Relaxed crystal structures

V4O5 (C2/m), relaxed in r2SCAN+U:
{"group": "C2/m", "cell": {"a": 9.251, "b": 4.219, "c": 6.494, "beta": 133.98}, "sites": [["V", "4i", 0.1111, 0, 0.3962], ["V", "4i", 0.2873, 0, 0.1885], ["O", "2a", 0, 0, 0], ["O", "4i", 0.1776, 0, 0.7806], ["O", "4i", 0.4058, 0, 0.5953]]}

KV2O3 (Cm), relaxed in r2SCAN+U:
{"group": "Cm", "cell": {"a": 5.405, "b": 3.073, "c": 8.659, "beta": 103.64}, "sites": [["K", "2a", 0.2548, 0, 0.7643], ["V", "2a", 0.7221, 0, 0.1137], ["V", "2a", 0.1303, 0, 0.401], ["O", "2a", 0.0112, 0, -0.0069], ["O", "2a", 0.4269, 0, 0.2577], ["O", "2a", 0.8397, 0, 0.5216]]}

NaV4O5 (Cm), relaxed in r2SCAN+U:
{"group": "Cm", "cell": {"a": 5.285, "b": 3.001, "c": 13.151, "beta": 97.63}, "sites": [["Na", "2a", 0.6253, 0, 0.876], ["V", "2a", 0.3603, 0, 0.0788], ["V", "2a", 0.0892, 0, 0.2734], ["V", "2a", 0.812, 0, 0.4679], ["V", "2a", 0.5418, 0, 0.6623], ["O", "2a", -0.0036, 0, -0.0028], ["O", "2a", 0.7265, 0, 0.1777], ["O", "2a", 0.4506, 0, 0.3707], ["O", "2a", 0.1747, 0, 0.5636], ["O", "2a", 0.9068, 0, 0.744]]}

Na2V3O5 (Cm), relaxed in r2SCAN+U:
{"group": "Cm", "cell": {"a": 5.272, "b": 2.951, "c": 13.558, "beta": 97.78}, "sites": [["Na", "2a", 0.8215, 0, 0.4644], ["Na", "2a", 0.2697, 0, 0.8701], ["V", "2a", 0.3509, 0, 0.0764], ["V", "2a", 0.0863, 0, 0.2677], ["V", "2a", 0.8714, 0, 0.6723], ["O", "2a", -0.0137, 0, -0.004], ["O", "2a", 0.7189, 0, 0.1721], ["O", "2a", 0.4501, 0, 0.3479], ["O", "2a", 0.1857, 0, 0.5908], ["O", "2a", 0.5588, 0, 0.7536]]}

V4O5F (C2), relaxed in r2SCAN+U:
{"group": "I2", "cell": {"a": 7.423, "b": 5.089, "c": 5.563, "beta": 96.62}, "sites": [["V", "4c", 0.0978, -0.005, 0.2983], ["V", "4c", 0.4002, 0.011, 0.6779], ["O", "4c", 0.1497, 0.8544, 0.651], ["O", "4c", 0.3412, 0.1503, 0.3402], ["O", "2a", 0, 0.1791, 0], ["F", "2b", 0, 0.3236, 0.5]]}

ScV3O5 (Cm), relaxed in r2SCAN+U:
{"group": "Cm", "cell": {"a": 9.53, "b": 4.247, "c": 6.731, "beta": 135.58}, "sites": [["Sc", "2a", 0.893, 0, 0.593], ["V", "2a", 0.0902, 0, 0.3653], ["V", "2a", 0.289, 0, 0.1687], ["V", "2a", 0.7133, 0, 0.8115], ["O", "2a", 0.9936, 0, 0.9826], ["O", "2a", 0.1806, 0, 0.7621], ["O", "2a", 0.8103, 0, 0.1971], ["O", "2a", 0.3927, 0, 0.5666], ["O", "2a", 0.601, 0, 0.4111]]}

K2V3O5 (Cm), relaxed in r2SCAN+U:
{"group": "Cm", "cell": {"a": 5.44, "b": 3.008, "c": 14.635, "beta": 96.83}, "sites": [["K", "2a", 0.1633, 0, 0.4473], ["K", "2a", 0.6313, 0, 0.8607], ["V", "2a", 0.3582, 0, 0.0648], ["V", "2a", 0.0817, 0, 0.2371], ["V", "2a", 0.8973, 0, 0.6534], ["O", "2a", 1.0017, 0, 0.9942], ["O", "2a", 0.7198, 0, 0.1511], ["O", "2a", 0.4395, 0, 0.3084], ["O", "2a", 0.5332, 0, 0.5808], ["O", "2a", 0.2612, 0, 0.7253]]}

V4HO5 (C2), relaxed in r2SCAN+U:
{"group": "I2", "cell": {"a": 7.43, "b": 5.024, "c": 5.435, "beta": 97.05}, "sites": [["V", "4c", 0.0984, 0.005, 0.3062], ["V", "4c", 0.4048, 0.0038, 0.69], ["O", "4c", 0.1514, 0.8511, 0.6526], ["O", "4c", 0.3423, 0.1543, 0.343], ["O", "2a", 0, 0.1814, 0], ["H", "2b", 0, 0.3104, 0.5]]}

V4HO5 (P1), relaxed in r2SCAN+U:
{"group": "P1", "cell": {"a": 6.708, "b": 6.91, "c": 5.214, "alpha": 49.45, "beta": 48.91, "gamma": 88.98}, "sites": [["V", "1a", 0.208, 0.386, 0], ["V", "1a", 0.6106, 0.1847, 0.021], ["V", "1a", 0.8142, 0.6035, 0.0083], ["V", "1a", 0.4108, 0.8041, -0.0132], ["O", "1a", 0.4546, 0.438, 0.1172], ["O", "1a", 0.3289, 0.0952, 0.0038], ["O", "1a", 0.9089, 0.3145, -0.0098], ["O", "1a", 0.6947, 0.8953, 0.0008], ["O", "1a", 0.115, 0.677, 0.0134], ["H", "1a", 0.2185, 0.2199, 0.5834]]}

V4HO5 (C2), relaxed in HSE06:
{"group": "I2", "cell": {"a": 7.405, "b": 5.009, "c": 5.429, "beta": 96.67}, "sites": [["V", "4c", 0.0974, 0.0036, 0.3043], ["V", "4c", 0.4053, 0.005, 0.6872], ["O", "4c", 0.1501, 0.8536, 0.6508], ["O", "4c", 0.3412, 0.1543, 0.3435], ["O", "2a", 0, 0.1815, 0], ["H", "2b", 0, 0.3091, 0.5]]}

V4HO5 (Cm), relaxed in r2SCAN+U:
{"group": "Cm", "cell": {"a": 9.578, "b": 3.006, "c": 7.308, "beta": 116.22}, "sites": [["V", "2a", 0.197, 0, 0.803], ["V", "2a", 0.3967, 0, 0.6034], ["V", "2a", 0.596, 0, 0.3776], ["V", "2a", 0.8039, 0, 0.188], ["O", "2a", 0.0924, 0.5, 0.9089], ["O", "2a", 0.8963, 0.5, 0.0871], ["O", "2a", 0.2794, 0.5, 0.6771], ["O", "2a", 0.7156, 0.5, 0.3074], ["O", "2a", 0.4971, 0.5, 0.4915], ["H", "2a", 0.0207, 0.5, 0.9759]]}

V4HO5 (P2/c), relaxed in r2SCAN+U:
{"group": "P2/c", "cell": {"a": 5.449, "b": 5.013, "c": 7.427, "beta": 95.84}, "sites": [["V", "4g", 0.3075, -0.0023, 0.3475], ["V", "4g", 0.1939, 0.5001, 0.1486], ["O", "4g", 0.6551, 0.8391, 0.4051], ["O", "4g", 0.8414, 0.6476, 0.0952], ["O", "2e", 0, 0.1987, 0.25], ["H", "2f", 0.5, 0.3121, 0.25]]}
